Relaxed structures from a DFT study of one He atom in amorphous SiO2

They can include metastable forms, forms that only their symmetry keeps from distorting, and reference structures, such as a clean host or a free molecule. Many lattices were held, and may come from another functional. Learned potentials proposed many of the starting structures, and made any amorphous part.

A cell of the film with one added He (1 He, 72 O and 36 Si atoms), relaxed in r2SCAN+rVV10:
109
Lattice="11.3752 -0.1831 0.0838 -0.1831 11.777 0.3769 0.0838 0.3769 11.9592" pbc="T T T"
O 2.436 0.181 0.273
Si 6.566 1.875 0.271
Si 2.947 10.504 0.486
Si 1.822 1.619 0.7
O 10.867 10.845 0.677
O 5.272 1.679 1.224
O 7.763 2.424 1.186
Si 3.941 5.636 1.319
O 0.383 1.681 1.428
O 4.553 4.178 1.622
O 2.807 2.271 1.797
Si 9.662 5.686 1.757
O 5.021 6.668 1.907
O 3.505 9.983 1.891
O 2.487 5.836 1.98
O 9.085 9.69 2.022
Si 4.332 2.661 2.11
O 11.23 5.52 2.123
Si 10.567 10.306 2.183
O 8.819 4.462 2.389
O 9.114 7.053 2.367
O 6.842 8.425 2.474
Si 8.332 2.94 2.597
O 0.233 9.347 2.574
Si 8.429 8.431 2.764
Si 10.984 1.271 2.905
O 9.551 1.963 2.927
Si 1.192 5.864 2.938
Si 5.665 7.503 3.099
O 10.617 11.44 3.346
Si 3.729 9.782 3.457
O 4.661 2.55 3.694
O 7.251 2.821 3.798
O 1.166 7.245 3.788
O 4.532 8.42 3.772
O 1.307 4.613 3.968
Si 0.923 8.836 3.956
O 4.623 11.016 3.996
O 0.416 2.1 4.069
O 2.303 9.65 4.196
O 6.281 6.558 4.257
O 8.751 8.636 4.324
Si 5.949 2.382 4.672
Si 0.412 3.554 4.795
O 10.28 3.977 4.997
O 7.089 10.499 5.055
O 5.993 0.868 5.234
O 0.007 9.157 5.228
O 8.592 6.022 5.346
Si 5.603 11.088 5.285
Si 7.105 6.621 5.649
Si 8.038 9.318 5.591
O 5.866 3.271 6.02
Si 9.431 4.839 6.067
O 0.985 3.345 6.288
O 7.172 8.119 6.264
O 4.96 10.133 6.42
O 9.199 9.836 6.573
Si 10.752 9.394 6.73
O 8.34 3.879 6.785
O 6.408 5.697 6.769
Si 6.754 4.135 7.055
O 10.454 5.492 7.128
O 2.704 11.086 7.152
O 0.111 10.852 7.292
O 2.965 8.464 7.388
Si 3.749 9.898 7.447
Si 0.664 2.585 7.66
O 10.855 8.107 7.693
O 1.567 1.262 7.799
O 10.472 1.904 7.87
Si 1.406 11.442 8.047
O 1.333 6.474 8.052
Si 11.099 6.575 8.133
O 6.485 3.859 8.613
Si 2.522 7.439 8.583
O 0.943 3.566 8.919
O 4.319 10.003 8.933
O 3.856 6.699 9.127
Si 9.974 1.264 9.276
He 4.303 1.57 9.283
O 8.389 0.953 9.367
O 1.61 10.754 9.497
O 10.355 6.45 9.562
O 1.839 8.184 9.859
O 10.576 11.654 9.964
Si 6.883 4.479 10.059
O 6.481 10.704 10.119
O 8.495 4.701 10.205
O 6.126 5.902 10.272
Si 5.075 9.952 10.333
Si 0.404 3.388 10.445
Si 4.803 6.824 10.447
O 10.486 2.212 10.491
Si 1.251 9.529 10.492
Si 9.839 5.468 10.731
O 5.227 8.378 10.728
Si 7.527 11.691 10.821
O 11.017 9.292 10.853
O 6.359 3.373 11.109
O 11.136 4.558 11.101
Si 10.283 10.691 11.24
O 1.664 2.877 11.321
O 8.679 10.698 11.393
O 4.272 10.85 11.413
O 7.029 0.816 11.596
O 3.928 6.274 11.693
O 1.958 9.798 11.914
O 9.496 6.201 12.122

A cell of the film with one added He (1 He, 72 O and 36 Si atoms), relaxed in r2SCAN+rVV10:
109
Lattice="11.3752 -0.1831 0.0838 -0.1831 11.777 0.3769 0.0838 0.3769 11.9592" pbc="T T T"
O 2.435 0.177 0.277
Si 6.569 1.869 0.274
Si 2.948 10.501 0.489
Si 1.821 1.616 0.703
O 10.87 10.839 0.68
O 5.274 1.675 1.226
O 7.764 2.423 1.187
Si 3.942 5.631 1.322
O 0.383 1.676 1.433
O 4.558 4.175 1.627
O 2.808 2.269 1.796
Si 9.662 5.682 1.758
O 5.021 6.666 1.909
O 3.507 9.979 1.894
O 2.488 5.83 1.985
O 9.088 9.684 2.023
Si 4.334 2.657 2.111
O 11.232 5.521 2.12
Si 10.57 10.3 2.186
O 8.824 4.456 2.394
O 9.11 7.047 2.369
O 6.842 8.425 2.472
Si 8.334 2.935 2.599
O 0.235 9.339 2.578
Si 8.429 8.428 2.764
Si 10.984 1.263 2.909
O 9.55 1.954 2.929
Si 1.191 5.859 2.94
Si 5.667 7.502 3.1
O 10.619 11.433 3.349
Si 3.73 9.778 3.46
O 4.66 2.545 3.696
O 7.251 2.817 3.799
O 1.167 7.237 3.793
O 4.535 8.418 3.775
O 1.3 4.604 3.966
Si 0.924 8.829 3.96
O 4.623 11.013 4
O 0.414 2.091 4.074
O 2.305 9.644 4.199
O 6.286 6.557 4.256
O 8.751 8.632 4.324
Si 5.95 2.378 4.673
Si 0.41 3.546 4.798
O 10.279 3.969 5.003
O 7.09 10.496 5.057
O 5.994 0.865 5.237
O 0.009 9.151 5.232
O 8.594 6.018 5.347
Si 5.604 11.086 5.288
He 3.518 5.793 5.553
Si 7.107 6.618 5.649
Si 8.04 9.315 5.592
O 5.865 3.27 6.019
Si 9.431 4.834 6.071
O 0.987 3.341 6.291
O 7.175 8.116 6.266
O 4.962 10.13 6.424
O 9.201 9.834 6.574
Si 10.754 9.391 6.732
O 8.339 3.877 6.789
O 6.409 5.695 6.769
Si 6.752 4.133 7.056
O 10.454 5.49 7.13
O 2.706 11.082 7.154
O 0.113 10.85 7.294
O 2.968 8.46 7.391
Si 3.752 9.894 7.45
Si 0.665 2.581 7.663
O 10.855 8.106 7.697
O 1.572 1.26 7.804
O 10.474 1.896 7.872
Si 1.409 11.439 8.05
O 1.333 6.471 8.053
Si 11.099 6.572 8.136
O 6.48 3.856 8.613
Si 2.523 7.434 8.585
O 0.94 3.563 8.921
O 4.321 9.999 8.937
O 3.856 6.693 9.129
Si 9.975 1.257 9.278
O 8.391 0.943 9.369
O 1.612 10.749 9.499
O 10.354 6.447 9.564
O 1.843 8.18 9.862
O 10.58 11.649 9.968
Si 6.881 4.474 10.06
O 6.484 10.694 10.127
O 8.493 4.697 10.204
O 6.124 5.896 10.276
Si 5.075 9.946 10.338
Si 0.401 3.384 10.447
O 10.483 2.208 10.492
Si 4.801 6.818 10.451
Si 1.254 9.524 10.494
Si 9.836 5.464 10.732
O 5.223 8.372 10.733
Si 7.53 11.683 10.825
O 11.021 9.286 10.855
O 6.36 3.363 11.108
O 11.133 4.554 11.103
Si 10.287 10.685 11.243
O 1.66 2.873 11.323
O 8.682 10.69 11.396
O 4.273 10.849 11.415
O 7.035 0.809 11.601
O 3.926 6.267 11.696
O 1.96 9.794 11.917
O 9.492 6.196 12.124

A cell of the film with one added He (1 He, 72 O and 36 Si atoms), relaxed in r2SCAN+rVV10:
109
Lattice="11.3752 -0.1831 0.0838 -0.1831 11.777 0.3769 0.0838 0.3769 11.9592" pbc="T T T"
O 2.433 0.174 0.279
Si 6.569 1.874 0.27
Si 2.946 10.499 0.486
Si 1.821 1.615 0.699
O 10.867 10.842 0.674
O 5.274 1.679 1.222
O 7.764 2.427 1.183
Si 3.94 5.635 1.317
O 0.382 1.68 1.427
O 4.554 4.178 1.618
O 2.808 2.27 1.793
Si 9.663 5.686 1.756
O 5.022 6.668 1.904
O 3.508 9.975 1.889
O 2.488 5.836 1.981
O 9.085 9.689 2.019
Si 4.333 2.66 2.106
O 11.232 5.52 2.121
Si 10.567 10.305 2.182
O 8.82 4.462 2.389
O 9.115 7.053 2.366
O 6.842 8.424 2.474
Si 8.333 2.941 2.595
O 0.233 9.347 2.575
Si 8.43 8.431 2.762
Si 10.983 1.27 2.904
O 9.551 1.962 2.925
Si 1.192 5.863 2.938
Si 5.666 7.501 3.098
O 10.616 11.439 3.344
Si 3.731 9.778 3.456
O 4.659 2.551 3.691
O 7.25 2.821 3.795
O 1.165 7.244 3.789
O 4.534 8.417 3.774
O 1.307 4.612 3.968
Si 0.923 8.835 3.956
O 4.624 11.013 3.994
O 0.415 2.098 4.068
O 2.304 9.648 4.194
O 6.283 6.553 4.253
O 8.753 8.638 4.322
Si 5.948 2.383 4.668
Si 0.412 3.552 4.794
O 10.281 3.976 4.996
O 7.091 10.502 5.055
O 5.991 0.87 5.231
O 0.009 9.156 5.23
O 8.595 6.024 5.345
Si 5.603 11.089 5.283
Si 7.106 6.621 5.646
Si 8.038 9.319 5.588
O 5.864 3.275 6.015
Si 9.431 4.838 6.065
O 0.985 3.342 6.287
O 7.168 8.12 6.257
O 4.96 10.136 6.419
O 9.199 9.832 6.574
Si 10.752 9.39 6.731
O 8.339 3.879 6.782
O 6.41 5.699 6.768
Si 6.753 4.136 7.052
O 10.455 5.489 7.126
O 2.703 11.085 7.153
O 0.11 10.848 7.295
O 2.967 8.464 7.384
Si 3.75 9.898 7.445
Si 0.662 2.583 7.66
O 10.854 8.102 7.694
O 1.567 1.261 7.803
O 10.471 1.898 7.867
O 1.338 6.472 8.045
Si 1.406 11.44 8.049
Si 11.103 6.569 8.132
O 6.484 3.858 8.61
Si 2.524 7.437 8.579
O 0.936 3.566 8.919
O 4.32 9.999 8.932
O 3.858 6.7 9.124
Si 9.973 1.258 9.273
He 8.047 8.232 9.304
O 8.388 0.948 9.365
O 1.611 10.751 9.499
O 10.367 6.438 9.563
O 1.839 8.181 9.854
O 10.575 11.648 9.96
Si 6.884 4.478 10.057
O 6.479 10.703 10.121
O 8.495 4.702 10.202
O 6.124 5.899 10.273
Si 5.074 9.95 10.333
Si 0.401 3.381 10.446
Si 4.803 6.823 10.447
O 10.484 2.205 10.489
Si 1.251 9.524 10.491
Si 9.841 5.463 10.732
O 5.227 8.377 10.729
Si 7.528 11.688 10.821
O 11.017 9.287 10.852
O 6.361 3.368 11.104
O 11.132 4.548 11.11
Si 10.283 10.687 11.238
O 1.663 2.868 11.317
O 8.678 10.692 11.391
O 4.269 10.85 11.411
O 7.034 0.813 11.598
O 3.925 6.274 11.691
O 1.958 9.791 11.914
O 9.497 6.201 12.121

A cell of the film with one added He (1 He, 72 O and 36 Si atoms), relaxed in r2SCAN+rVV10:
109
Lattice="11.3752 -0.1831 0.0838 -0.1831 11.777 0.3769 0.0838 0.3769 11.9592" pbc="T T T"
O 2.44 0.181 0.272
Si 6.571 1.871 0.266
Si 2.955 10.506 0.484
Si 1.824 1.619 0.697
O 10.873 10.845 0.675
O 5.277 1.676 1.219
O 7.767 2.423 1.181
Si 3.946 5.631 1.319
O 0.387 1.679 1.427
O 4.565 4.177 1.627
O 2.812 2.275 1.789
Si 9.665 5.683 1.754
O 5.024 6.669 1.903
O 3.516 9.987 1.889
O 2.492 5.829 1.981
O 9.091 9.687 2.018
Si 4.338 2.657 2.107
O 11.235 5.519 2.118
Si 10.573 10.304 2.18
O 8.824 4.458 2.389
O 9.117 7.05 2.363
O 6.846 8.425 2.467
Si 8.335 2.937 2.593
O 0.238 9.344 2.571
Si 8.433 8.43 2.758
Si 10.987 1.267 2.903
O 9.554 1.957 2.923
Si 1.195 5.86 2.936
Si 5.671 7.504 3.094
O 10.622 11.436 3.345
Si 3.735 9.782 3.455
O 4.663 2.54 3.692
O 7.253 2.816 3.793
O 1.17 7.241 3.785
O 4.538 8.42 3.769
O 1.306 4.61 3.966
Si 0.928 8.832 3.952
O 4.626 11.014 4.001
O 0.418 2.096 4.067
O 2.308 9.647 4.19
O 6.288 6.558 4.251
O 8.755 8.634 4.319
Si 5.953 2.377 4.669
Si 0.415 3.549 4.794
O 10.283 3.97 4.999
O 7.094 10.497 5.054
O 5.999 0.866 5.237
O 0.013 9.155 5.225
O 8.597 6.018 5.341
Si 5.609 11.086 5.288
Si 7.11 6.619 5.643
Si 8.045 9.316 5.587
O 5.868 3.271 6.014
Si 9.434 4.836 6.066
O 0.992 3.34 6.285
O 7.179 8.116 6.261
O 4.969 10.13 6.425
O 9.206 9.834 6.569
Si 10.76 9.393 6.726
O 8.342 3.878 6.785
O 6.411 5.696 6.762
Si 6.755 4.135 7.051
O 10.457 5.491 7.126
O 2.712 11.081 7.153
O 0.118 10.85 7.289
O 2.97 8.459 7.385
Si 3.756 9.891 7.448
Si 0.67 2.58 7.657
O 10.862 8.106 7.69
O 1.577 1.26 7.798
O 10.479 1.895 7.863
Si 1.414 11.439 8.046
O 1.336 6.47 8.054
Si 11.102 6.573 8.132
He 4.808 1.278 8.519
O 6.483 3.86 8.608
Si 2.525 7.435 8.583
O 0.943 3.563 8.915
O 4.323 9.989 8.936
O 3.859 6.697 9.128
Si 9.977 1.258 9.269
O 8.393 0.943 9.358
O 1.616 10.751 9.496
O 10.354 6.451 9.559
O 1.845 8.182 9.859
O 10.584 11.652 9.962
Si 6.885 4.477 10.055
O 6.488 10.692 10.122
O 8.496 4.699 10.2
O 6.128 5.899 10.272
Si 5.08 9.945 10.336
Si 0.403 3.385 10.44
Si 4.805 6.819 10.45
O 10.484 2.211 10.484
Si 1.259 9.527 10.492
Si 9.839 5.466 10.727
O 5.227 8.373 10.737
Si 7.533 11.685 10.817
O 11.025 9.29 10.854
O 6.361 3.368 11.103
O 11.137 4.556 11.095
Si 10.291 10.689 11.238
O 1.662 2.874 11.316
O 8.686 10.695 11.391
O 4.278 10.854 11.409
O 7.036 0.813 11.59
O 3.93 6.263 11.693
O 1.967 9.797 11.914
O 9.497 6.196 12.119

A cell of the film with one added He (1 He, 72 O and 36 Si atoms), relaxed in r2SCAN+rVV10:
109
Lattice="11.3752 -0.1831 0.0838 -0.1831 11.777 0.3769 0.0838 0.3769 11.9592" pbc="T T T"
O 2.444 0.187 0.291
Si 6.57 1.893 0.274
Si 2.957 10.51 0.507
Si 1.827 1.625 0.71
O 10.887 10.854 0.689
O 5.281 1.687 1.231
O 7.768 2.451 1.183
Si 3.957 5.639 1.336
O 0.39 1.685 1.442
O 4.574 4.186 1.654
O 2.815 2.288 1.798
Si 9.675 5.682 1.776
O 5.036 6.679 1.913
O 3.509 9.993 1.916
O 2.504 5.842 1.997
O 9.12 9.669 2.021
Si 4.341 2.664 2.123
O 11.247 5.521 2.13
Si 10.592 10.304 2.193
O 8.838 4.458 2.415
O 9.128 7.044 2.397
O 6.862 8.433 2.476
Si 8.337 2.939 2.604
O 0.267 9.354 2.588
He 7.225 11.655 2.686
Si 8.448 8.429 2.776
Si 10.987 1.269 2.916
O 9.548 1.95 2.929
Si 1.205 5.864 2.95
Si 5.687 7.511 3.105
O 10.626 11.438 3.357
Si 3.744 9.784 3.479
O 4.662 2.537 3.707
O 7.252 2.813 3.801
O 1.174 7.242 3.804
O 4.556 8.426 3.784
O 1.318 4.609 3.976
Si 0.94 8.834 3.974
O 4.634 11.017 4.023
O 0.415 2.099 4.08
O 2.323 9.64 4.227
O 6.307 6.565 4.259
O 8.76 8.65 4.335
Si 5.953 2.378 4.683
Si 0.423 3.553 4.806
O 10.295 3.979 5.015
O 7.098 10.503 5.093
O 0.017 9.157 5.241
O 6 0.87 5.26
Si 5.611 11.089 5.315
O 8.611 6.027 5.36
Si 8.051 9.32 5.611
Si 7.121 6.623 5.656
O 5.871 3.277 6.025
Si 9.443 4.84 6.083
O 1.004 3.341 6.296
O 7.188 8.117 6.28
O 4.968 10.131 6.448
O 9.214 9.835 6.592
Si 10.768 9.394 6.745
O 8.347 3.879 6.792
O 6.417 5.699 6.771
Si 6.76 4.138 7.06
O 10.46 5.49 7.151
O 2.717 11.093 7.174
O 0.126 10.853 7.306
O 2.966 8.47 7.412
Si 3.756 9.9 7.472
Si 0.675 2.587 7.67
O 10.87 8.108 7.708
O 1.58 1.266 7.821
O 10.484 1.901 7.871
O 1.34 6.472 8.075
Si 1.417 11.446 8.066
Si 11.106 6.575 8.154
O 6.49 3.866 8.619
Si 2.525 7.441 8.606
O 0.943 3.573 8.928
O 4.323 10.005 8.96
O 3.862 6.705 9.146
Si 9.98 1.264 9.276
O 8.397 0.948 9.359
O 1.619 10.754 9.514
O 10.359 6.457 9.582
O 1.842 8.184 9.882
O 10.588 11.659 9.974
Si 6.888 4.49 10.064
O 6.492 10.699 10.141
O 8.5 4.705 10.215
O 6.139 5.916 10.274
Si 5.083 9.954 10.358
O 10.483 2.217 10.492
Si 0.403 3.39 10.453
Si 4.811 6.828 10.464
Si 1.259 9.532 10.512
Si 9.842 5.471 10.747
O 5.23 8.381 10.755
Si 7.536 11.7 10.827
O 11.025 9.299 10.873
O 6.351 3.39 11.115
O 11.139 4.559 11.114
O 1.662 2.874 11.326
Si 10.295 10.702 11.255
O 8.69 10.718 11.413
O 4.286 10.858 11.439
O 7.037 0.839 11.589
O 3.943 6.264 11.708
O 1.97 9.802 11.932
O 9.498 6.197 12.142

A cell of the film with one added He (1 He, 72 O and 36 Si atoms), relaxed in r2SCAN+rVV10:
109
Lattice="11.3752 -0.1831 0.0838 -0.1831 11.777 0.3769 0.0838 0.3769 11.9592" pbc="T T T"
O 2.442 0.182 0.248
Si 6.566 1.862 0.257
Si 2.948 10.501 0.468
Si 1.828 1.616 0.686
O 10.859 10.837 0.666
O 5.275 1.67 1.214
O 7.765 2.415 1.165
Si 3.932 5.623 1.3
O 0.392 1.665 1.416
O 4.558 4.172 1.606
Si 9.65 5.681 1.735
O 2.811 2.265 1.785
O 4.998 6.667 1.894
O 3.495 9.98 1.877
O 2.473 5.811 1.953
O 9.068 9.694 2.015
Si 4.336 2.655 2.098
O 11.217 5.504 2.105
Si 10.553 10.304 2.173
O 9.114 7.056 2.336
O 8.795 4.467 2.372
O 6.831 8.412 2.454
Si 8.33 2.938 2.575
O 0.218 9.342 2.561
Si 8.418 8.425 2.745
Si 10.987 1.266 2.891
O 9.565 1.978 2.896
Si 1.181 5.849 2.916
Si 5.652 7.497 3.084
O 10.604 11.438 3.336
Si 3.717 9.777 3.443
O 4.663 2.546 3.682
O 7.255 2.801 3.78
O 1.161 7.234 3.759
O 4.525 8.419 3.76
Si 0.912 8.823 3.937
O 1.297 4.604 3.952
O 4.607 11.011 3.988
O 0.414 2.089 4.061
O 6.263 6.548 4.241
O 2.29 9.641 4.179
O 8.739 8.616 4.307
Si 5.953 2.369 4.656
Si 0.406 3.545 4.782
O 10.273 3.966 4.983
O 7.079 10.482 5.035
O 5.991 0.856 5.219
O -0.004 9.134 5.213
O 8.577 6.006 5.318
Si 5.596 11.077 5.271
He 8.972 1.023 5.588
Si 7.092 6.607 5.63
Si 8.028 9.302 5.573
O 5.875 3.259 6.003
Si 9.425 4.835 6.048
O 7.163 8.104 6.249
O 0.979 3.342 6.276
O 4.959 10.123 6.412
O 9.19 9.82 6.555
Si 10.746 9.389 6.711
O 8.344 3.877 6.781
O 6.401 5.684 6.754
Si 6.754 4.125 7.043
O 10.451 5.507 7.094
O 2.699 11.075 7.127
O 0.101 10.859 7.256
O 2.962 8.456 7.376
Si 3.745 9.89 7.433
Si 0.666 2.579 7.648
O 10.862 8.116 7.691
O 1.57 1.255 7.779
O 10.475 1.899 7.865
O 1.327 6.467 8.039
Si 1.4 11.435 8.018
Si 11.094 6.576 8.115
O 6.477 3.844 8.598
Si 2.518 7.429 8.571
O 0.949 3.558 8.908
O 4.309 10.001 8.922
O 3.853 6.688 9.11
Si 9.976 1.259 9.27
O 8.392 0.947 9.359
O 10.34 6.441 9.537
O 1.599 10.737 9.464
O 1.839 8.172 9.85
Si 6.878 4.465 10.044
O 10.577 11.649 9.955
O 6.482 10.694 10.099
O 8.491 4.684 10.187
O 6.123 5.889 10.255
Si 5.076 9.943 10.317
Si 0.407 3.386 10.433
Si 4.801 6.813 10.429
O 10.491 2.207 10.485
Si 1.248 9.521 10.472
Si 9.832 5.458 10.709
O 5.226 8.368 10.707
O 11.016 9.283 10.84
Si 7.526 11.681 10.806
O 6.353 3.358 11.094
O 11.136 4.559 11.079
Si 10.281 10.682 11.228
O 1.666 2.884 11.313
O 8.676 10.685 11.377
O 4.279 10.841 11.403
O 7.027 0.802 11.583
O 3.926 6.263 11.674
O 1.956 9.801 11.891
O 9.486 6.19 12.1

A cell of the film with one added He (1 He, 72 O and 36 Si atoms), relaxed in r2SCAN+rVV10:
109
Lattice="11.7281 0.0129 -0.0083 0.0129 11.4017 0.174 -0.0083 0.174 11.5722" pbc="T T T"
Si 3.399 1.83 0.231
Si 11.469 8.78 0.219
O 2.464 0.521 0.272
Si 2.359 10.308 0.253
O 3.642 5.279 0.404
Si 5.247 5.382 0.515
O 0.793 9.956 0.508
O 8.786 6.439 0.842
O 7.841 11.148 0.939
O 11.368 3.283 1.026
O 3.221 9.468 1.353
O 10.863 8.027 1.532
O 5.856 9.432 1.543
O 3.841 2.448 1.67
Si 9.366 7.49 1.929
Si 7.34 9.97 1.929
O 8.366 8.743 2.037
O 5.481 5.636 2.1
Si 4.477 9.841 2.302
Si 0.074 3.674 2.532
O 4.387 11.425 2.483
Si 4.509 1.516 2.819
O 1.608 3.259 2.777
O 11.655 5.276 2.89
O 6.091 1.772 3.054
O 8.711 1.374 3.329
O 9.487 6.686 3.332
O 7.181 10.67 3.383
O 10.82 2.862 3.483
Si 4.923 5.552 3.632
Si 7.246 0.801 3.685
O 3.839 4.369 3.79
O 4.459 9.287 3.805
Si 2.708 3.232 3.971
Si 10.815 6.059 4.034
O 3.558 1.839 4.091
Si 9.424 2.564 4.175
O 8.329 3.77 4.181
O 4.157 6.834 4.24
O 6.261 5.403 4.521
O 11.512 7.315 4.806
Si 4.112 8.258 4.987
He 0.621 0.291 5.093
O 10.502 4.99 5.229
O 7.04 0.798 5.279
O 1.827 3.36 5.316
Si 7.312 4.454 5.253
O 2.638 8.636 5.556
O 9.741 2.116 5.69
O 6.439 3.3 5.976
O 9.609 8.835 5.976
Si 10.926 7.913 6.209
O 5.116 8.338 6.263
O 8.179 5.27 6.36
Si 6.675 1.792 6.493
Si 9.773 5.281 6.667
Si 2.074 3.692 6.863
O 2.267 5.303 6.935
O 9.358 11.149 6.9
Si 9.379 1.304 7.039
O 0.408 8.677 6.952
Si 2.016 8.815 7.039
O 5.331 1.236 7.143
O 10.337 6.713 7.134
O 7.2 9.571 7.137
Si 8.816 9.664 7.124
O 3.399 2.983 7.399
O 7.911 1.781 7.542
Si 5.814 8.866 7.629
O 2.387 10.224 7.742
O 0.852 3.229 7.798
O 10.12 4.202 7.801
O 2.707 7.669 7.986
O 10.506 1.637 8.138
Si 4.38 2.007 8.19
Si 2.241 6.16 8.296
Si 11.121 3.103 8.44
O 4.875 9.904 8.469
O 9.31 9.144 8.583
O 6.146 7.637 8.655
O 0.716 6.235 8.831
O 3.562 0.799 8.893
Si 3.461 10.586 8.913
O 5.324 2.936 9.143
O 3.089 5.378 9.438
O 11.199 3.269 10.036
O 7.897 6.113 9.984
O 8.489 11.205 10.042
Si 6.827 7.34 10.099
Si 8.879 9.624 10.06
O 10.437 6.172 10.447
Si 0.27 6.411 10.367
O 2.903 10.072 10.351
O 7.621 8.705 10.558
O 7.326 2.036 10.708
Si 5.89 2.746 10.657
O 2.691 3.195 10.947
Si 2.63 4.817 10.904
O 0.57 7.906 10.882
O 10.149 9.494 11.032
Si 8.334 0.847 11.111
Si 9.032 5.74 11.076
O 4.862 1.627 11.236
O 1.148 5.364 11.239
O 5.771 6.834 11.227
Si 10.344 3.097 11.402
O 9.11 4.164 11.414
O 9.725 1.598 11.499
O 5.878 4.165 11.474

A cell of the film with one added He (1 He, 72 O and 36 Si atoms), relaxed in r2SCAN+rVV10:
109
Lattice="11.7281 0.0129 -0.0083 0.0129 11.4017 0.174 -0.0083 0.174 11.5722" pbc="T T T"
Si 3.398 1.828 0.226
Si 11.466 8.78 0.223
Si 2.355 10.307 0.25
O 2.463 0.52 0.266
O 3.641 5.277 0.4
Si 5.245 5.38 0.514
O 0.788 9.959 0.504
O 8.784 6.443 0.841
O 7.837 11.151 0.937
O 11.368 3.281 1.023
O 3.215 9.467 1.351
O 10.856 8.036 1.539
O 5.849 9.438 1.535
O 3.831 2.448 1.667
Si 9.36 7.495 1.931
Si 7.332 9.973 1.926
O 8.356 8.746 2.036
O 5.476 5.633 2.1
Si 4.472 9.841 2.299
Si 0.068 3.675 2.529
O 4.375 11.424 2.485
Si 4.499 1.516 2.817
O 1.602 3.264 2.779
O 11.644 5.278 2.882
O 6.081 1.774 3.052
O 8.702 1.377 3.324
O 9.477 6.69 3.333
O 7.172 10.673 3.38
O 10.812 2.864 3.478
Si 4.918 5.551 3.631
Si 7.237 0.803 3.682
He 0.382 10.905 3.745
O 3.835 4.367 3.791
O 4.462 9.283 3.801
Si 2.7 3.234 3.972
Si 10.807 6.06 4.03
O 3.548 1.839 4.09
Si 9.416 2.564 4.173
O 8.322 3.77 4.183
O 4.15 6.832 4.238
O 6.255 5.405 4.521
O 11.507 7.315 4.8
Si 4.11 8.258 4.984
O 10.495 4.991 5.224
O 7.033 0.802 5.277
O 1.82 3.361 5.318
Si 7.307 4.456 5.254
O 2.637 8.641 5.552
O 9.737 2.113 5.686
O 6.433 3.304 5.979
O 9.606 8.835 5.973
Si 10.925 7.913 6.205
O 5.114 8.335 6.261
O 8.174 5.275 6.359
Si 6.669 1.795 6.491
Si 9.769 5.282 6.663
Si 2.067 3.693 6.865
O 2.258 5.304 6.935
O 0.406 8.678 6.946
O 9.351 11.149 6.897
Si 9.373 1.303 7.036
Si 2.014 8.817 7.035
O 5.325 1.238 7.141
O 10.337 6.712 7.131
O 7.197 9.567 7.135
Si 8.813 9.662 7.121
O 3.393 2.984 7.402
O 7.906 1.782 7.539
Si 5.811 8.863 7.627
O 2.384 10.226 7.739
O 0.846 3.229 7.801
O 10.114 4.201 7.796
O 2.706 7.67 7.981
O 10.5 1.636 8.136
Si 4.375 2.008 8.19
Si 2.237 6.163 8.295
Si 11.113 3.103 8.438
O 4.872 9.902 8.466
O 9.308 9.143 8.58
O 6.142 7.635 8.655
O 0.714 6.243 8.834
O 3.56 0.798 8.894
Si 3.458 10.585 8.911
O 5.32 2.936 9.143
O 3.087 5.381 9.434
O 11.188 3.27 10.033
O 7.896 6.112 9.984
O 8.489 11.203 10.041
Si 6.825 7.338 10.098
Si 8.878 9.623 10.058
O 2.9 10.069 10.348
O 10.435 6.169 10.449
Si 0.269 6.409 10.37
O 7.619 8.704 10.556
O 7.326 2.037 10.701
Si 5.889 2.746 10.656
O 2.694 3.193 10.938
Si 2.63 4.814 10.899
O 0.569 7.901 10.896
O 10.147 9.489 11.028
Si 8.332 0.847 11.109
Si 9.03 5.74 11.078
O 4.864 1.626 11.239
O 1.147 5.357 11.236
O 5.77 6.833 11.228
Si 10.34 3.097 11.402
O 9.105 4.165 11.42
O 9.722 1.598 11.499
O 5.879 4.164 11.474
